Relaxed point defects in NbAlCl8 (Immm)

Each is one defect in a periodic cell, named by the atoms that it adds and removes. Nearby atoms may have rearranged, and its site needn't be the most stable one. Unless it was free, the lattice is the bulk crystal's, which may come from another functional.

Nb in place of one Cl atom (Al6Cl47Nb7, charge -4), loosely relaxed in r2SCAN+rVV10:
60
Lattice="0 0 9.9531 -7.2375 11.148 4.9765 -7.2375 -11.148 4.9765" pbc="T T T"
Cl -1.621 0.083 2.516
Cl -7.195 -9.296 4.977
Cl -3.516 -5.16 4.966
Cl -6.868 -5.04 4.967
Nb -4.946 -3.33 4.971
Cl -7.012 -1.802 4.969
Cl -3.354 -1.512 4.971
Nb -1.875 0.74 4.974
Cl -3.737 2.155 4.963
Nb -5.401 3.818 4.971
Cl -3.924 5.582 4.973
Cl -7.218 9.165 4.984
Cl -9.284 -7.456 7.157
Cl -8.693 -3.541 7.306
Cl -5.15 -3.316 7.305
Cl -5.334 0.197 7.332
Cl -5.634 3.745 7.339
Cl -9.106 3.8 7.312
Cl -1.605 0.088 7.43
Cl -5.206 7.388 7.444
Cl -8.876 7.518 7.444
Cl -8.964 0.117 7.471
Cl -5.904 -8.091 7.902
Al -7.114 0.169 8.387
Al -7.037 7.448 8.375
Al -7.913 -8.176 8.604
Cl -3.232 -1.741 9.938
Cl -7.022 -1.453 9.949
Cl -7.83 -6.296 9.957
Cl -11.046 -1.68 9.967
Nb -12.845 -0.053 9.962
Nb -1.515 -0.047 9.96
Cl -3.317 1.506 9.95
Cl -11.185 1.667 9.968
Cl -7.111 1.792 9.95
Cl -7.081 5.837 9.953
Cl -6.984 9.094 9.955
Al -7.922 -8.18 11.301
Al -7.109 0.168 11.512
Al -7.039 7.447 11.532
Cl -5.914 -8.107 12.008
Cl -12.847 -0.244 12.335
Cl -8.955 0.116 12.435
Cl -5.21 7.392 12.466
Cl -8.88 7.519 12.457
Cl -8.704 -3.539 12.597
Cl -5.148 -3.311 12.589
Cl -5.326 0.194 12.562
Cl -5.637 3.746 12.554
Cl -9.113 3.804 12.587
Cl -9.302 -7.462 12.738
Cl -10.419 -5.263 14.931
Nb -8.946 -3.522 14.928
Cl -10.471 -1.797 14.929
Cl -10.667 1.899 14.928
Cl -7.33 2.116 14.923
Nb -9.321 3.729 14.926
Cl -10.855 5.443 14.926
Cl -7.363 5.432 14.919
Cl -12.833 -0.246 17.545

Nb in place of one Cl atom (Al6Cl47Nb7, charge +3, atomic moments summing to 0.8 μB), loosely relaxed in r2SCAN+rVV10:
60
Lattice="0 0 9.9531 -7.2375 11.148 4.9765 -7.2375 -11.148 4.9765" pbc="T T T"
Nb -2.939 3.36 4.478
Nb -5.118 -4.012 4.844
Cl -7.074 -2.363 4.916
Cl -3.701 -2.301 5.044
Cl -7.286 1.893 5.014
Cl -7.21 5.187 4.979
Cl -7.314 -9.563 5.083
Cl -3.8 -5.821 5.109
Cl -4.009 5.453 5.06
Cl -7.294 9.587 5.106
Cl -7.225 -5.615 5.156
Cl -4.056 1.46 5.395
Nb -5.508 3.497 5.401
Cl -9.057 3.597 7.206
Cl -8.822 -3.704 7.28
Cl -1.819 -0.069 7.302
Cl -9.122 -6.849 7.408
Cl -5.506 -4.025 7.361
Cl -9.059 -0.061 7.423
Cl -9.015 7.322 7.399
Cl -5.398 7.402 7.396
Cl -5.438 -0.396 7.518
Al -7.262 -5.479 7.558
Cl -5.368 3.582 7.671
Cl -5.963 -7.333 8.012
Al -7.205 7.343 8.42
Al -7.272 -0.165 8.472
Cl -8.133 -9.364 9.316
Nb -1.835 -0.013 9.514
Cl -7.364 -5.241 9.811
Cl -7.322 -1.782 10.041
Nb -12.346 0.007 10.047
Cl -7.147 1.478 10.012
Cl -11.013 1.818 10.04
Cl -7.192 5.723 9.992
Cl -7.189 8.98 9.978
Al -7.016 -7.517 10.101
Cl -10.956 -1.755 10.059
Cl -3.233 1.689 10.057
Cl -3.231 -1.643 10.181
Cl -8.926 -7.338 11.54
Cl -5.659 -7.845 11.649
Al -7.178 -0.138 11.584
Al -7.171 7.351 11.553
Cl -12.775 0.011 12.323
Cl -8.885 -3.789 12.538
Cl -5.337 -0.267 12.544
Cl -5.396 -4.174 12.567
Cl -8.981 -0.098 12.606
Cl -8.79 3.62 12.579
Cl -8.978 7.397 12.584
Cl -5.349 7.38 12.55
Cl -4.895 3.282 12.847
Cl -10.681 1.822 14.719
Nb -9.247 -3.67 14.772
Cl -10.665 5.399 14.802
Cl -10.643 -5.429 14.872
Cl -10.648 -1.955 14.933
Nb -9.304 3.598 14.853
Cl -12.757 -0.045 17.729

Nb in place of one Cl atom (Al6Cl47Nb7, charge +5, atomic moments summing to 0.9 μB), loosely relaxed in r2SCAN+rVV10:
60
Lattice="0 0 9.9531 -7.2375 11.148 4.9765 -7.2375 -11.148 4.9765" pbc="T T T"
Cl -1.722 0.059 2.524
Cl -3.731 -5.624 4.858
Cl -3.631 -2.09 4.897
Cl -3.702 2.095 4.914
Cl -3.824 5.596 4.861
Nb -5.026 -3.808 4.994
Cl -7.372 -5.433 5.139
Nb -5.123 3.79 5.067
Cl -7.241 -2.138 5.244
Cl -7.412 5.422 5.199
Cl -7.144 -9.403 5.37
Cl -7.142 9.517 5.368
Cl -7.368 2.166 5.473
Cl -5.278 0.002 6.94
Cl -5.411 -3.857 7.248
Cl -5.42 3.855 7.333
Cl -9.122 -7.302 7.48
Cl -8.958 -0.204 7.488
Cl -9.115 7.326 7.483
Cl -5.564 7.365 7.531
Cl -5.546 -7.327 7.57
Cl -1.492 0.047 7.995
Al -6.972 -0.109 8.141
Al -7.36 -7.377 8.589
Al -7.353 7.408 8.59
Cl -6.61 -1.69 9.667
Cl -6.877 1.51 9.686
Cl -7.38 -9.103 10.044
Cl -7.348 9.139 10.037
Cl -3.408 -1.78 10.149
Cl -3.53 1.77 10.13
Cl -7.337 -5.852 10.248
Nb -2.139 0.036 10.206
Nb -12.792 0.062 10.151
Cl -7.288 5.892 10.252
Cl -11.078 -1.567 10.736
Cl -10.953 1.572 10.714
Al -6.871 -0.093 11.296
Al -7.393 -7.582 11.695
Al -7.367 7.623 11.698
Cl -8.413 -1.568 12.154
Cl -8.327 1.411 12.426
Cl -5.275 -0.052 12.619
Cl -9.201 -7.64 12.717
Cl -5.763 -3.789 12.748
Nb -10.306 -0.017 12.691
Cl -9.599 4.484 12.731
Cl -9.185 7.666 12.702
Cl -5.638 -7.68 12.817
Cl -12.756 0.062 12.801
Cl -5.924 3.694 12.837
Cl -5.626 7.739 12.839
Cl -9.734 -4.529 12.881
Cl -10.467 -1.636 14.548
Cl -10.554 1.699 14.531
Nb -8.98 3.738 14.729
Nb -8.917 -3.73 14.779
Cl -10.402 4.508 16.219
Cl -10.218 -4.325 16.444
Cl -12.387 0.049 17.927

Nb in place of one Al atom (Al5Cl48Nb7, charge +2), loosely relaxed in r2SCAN+rVV10:
60
Lattice="0 0 9.9531 -7.2375 11.148 4.9765 -7.2375 -11.148 4.9765" pbc="T T T"
Cl -1.792 0.007 2.354
Cl -7.238 -9.522 5.028
Cl -3.686 -5.443 5.039
Cl -7.232 -5.098 5.027
Nb -5.076 -3.706 5.046
Cl -3.708 -1.9 5.035
Cl -7.229 -1.723 4.984
Cl -7.232 1.717 4.993
Cl -3.711 1.893 5.04
Cl -7.235 5.09 5.046
Cl -7.238 9.533 5.031
Nb -5.076 3.701 5.057
Cl -3.686 5.437 5.051
Al -7.244 -0.004 6.428
Cl -8.98 -3.58 7.304
Cl -5.494 -3.579 7.311
Cl -8.991 3.572 7.312
Cl -5.493 3.57 7.324
Cl -9.049 -7.376 7.42
Cl -5.425 -7.374 7.413
Cl -9.045 7.382 7.421
Cl -5.425 7.384 7.418
Cl -9.055 -0.007 7.464
Cl -5.454 -0.007 7.504
Cl -1.733 0.003 7.662
Al -7.235 -7.405 8.431
Al -7.234 7.409 8.437
Cl -7.274 -1.902 9.912
Cl -7.28 1.903 9.9
Cl -7.231 -9.015 10.015
Cl -7.234 -5.767 10.002
Cl -11.036 -1.759 9.966
Cl -3.441 -1.759 9.966
Nb -12.487 0.005 9.973
Nb -1.99 0.006 9.975
Cl -11.035 1.77 9.964
Cl -3.441 1.77 9.964
Cl -7.233 5.766 10.004
Cl -7.233 9.013 10.027
Nb -7.26 0.006 11.074
Al -7.231 -7.391 11.587
Al -7.232 7.384 11.594
Cl -12.684 0.007 12.307
Cl -5.437 0.011 12.348
Cl -9.056 0.006 12.387
Cl -9.04 -7.357 12.606
Cl -5.42 -7.353 12.602
Cl -9.042 7.347 12.611
Cl -5.421 7.345 12.61
Cl -8.967 -3.567 12.712
Cl -5.49 -3.559 12.719
Cl -8.962 3.566 12.72
Cl -5.495 3.558 12.731
Cl -10.782 -5.449 14.983
Nb -9.389 -3.714 14.99
Cl -10.757 -1.909 14.971
Cl -10.759 1.903 14.969
Nb -9.395 3.712 14.998
Cl -10.786 5.446 14.986
Cl -12.74 0.004 17.614

Nb in place of one Al atom (Al5Cl48Nb7, charge +1, atomic moments summing to 0.9 μB), loosely relaxed in r2SCAN+rVV10:
60
Lattice="0 0 9.9531 -7.2375 11.148 4.9765 -7.2375 -11.148 4.9765" pbc="T T T"
Cl -1.77 0.005 2.347
Cl -7.238 -9.52 5.017
Cl -3.675 -5.44 5.039
Cl -7.232 -5.1 5.037
Nb -5.081 -3.697 5.047
Cl -3.694 -1.896 5.03
Cl -7.232 -1.728 4.995
Cl -7.236 1.723 4.998
Cl -3.695 1.895 5.034
Cl -7.238 9.529 5.02
Nb -5.085 3.693 5.055
Cl -7.235 5.096 5.051
Cl -3.681 5.436 5.05
Al -7.243 -0.003 6.432
Cl -8.99 -3.583 7.313
Cl -5.483 -3.58 7.319
Cl -8.999 3.576 7.318
Cl -5.487 3.572 7.327
Cl -9.045 -7.38 7.412
Cl -5.43 -7.376 7.406
Cl -9.039 7.383 7.41
Cl -5.428 7.383 7.407
Cl -9.055 -0.004 7.468
Cl -5.449 -0.003 7.498
Cl -1.73 0.003 7.657
Al -7.235 -7.395 8.428
Al -7.233 7.397 8.431
Cl -7.231 -9.009 10.009
Cl -7.235 -5.764 10.001
Cl -7.262 -1.975 9.962
Cl -11.046 -1.762 9.963
Cl -3.43 -1.762 9.961
Nb -12.484 0.004 9.972
Nb -1.993 0.004 9.972
Cl -11.046 1.77 9.961
Cl -3.432 1.77 9.96
Cl -7.272 1.976 9.957
Cl -7.233 5.764 10.002
Cl -7.232 9.008 10.017
Nb -7.257 0.002 11.07
Al -7.232 -7.386 11.583
Al -7.231 7.382 11.588
Cl -12.709 0.005 12.301
Cl -9.1 0.004 12.381
Cl -5.393 0.004 12.351
Cl -9.037 -7.365 12.604
Cl -5.426 -7.359 12.602
Cl -9.036 7.357 12.61
Cl -5.426 7.356 12.609
Cl -8.971 -3.576 12.713
Cl -5.488 -3.57 12.719
Cl -8.97 3.578 12.72
Cl -5.494 3.569 12.728
Cl -10.787 -5.451 14.982
Nb -9.386 -3.705 14.993
Cl -10.777 -1.908 14.969
Cl -10.778 1.905 14.966
Nb -9.389 3.703 14.998
Cl -10.792 5.447 14.988
Cl -12.742 0.003 17.609
